Relaxed crystal structures

ScNbCN (R3m), relaxed in r2SCAN:
{"group": "R3m", "cell": {"a": 3.161, "c": 15.725}, "sites": [["Sc", "3a", 0, 0, 0], ["Nb", "3a", 0, 0, 0.5011], ["C", "3a", 0, 0, 0.2459], ["N", "3a", 0, 0, 0.7528]]}
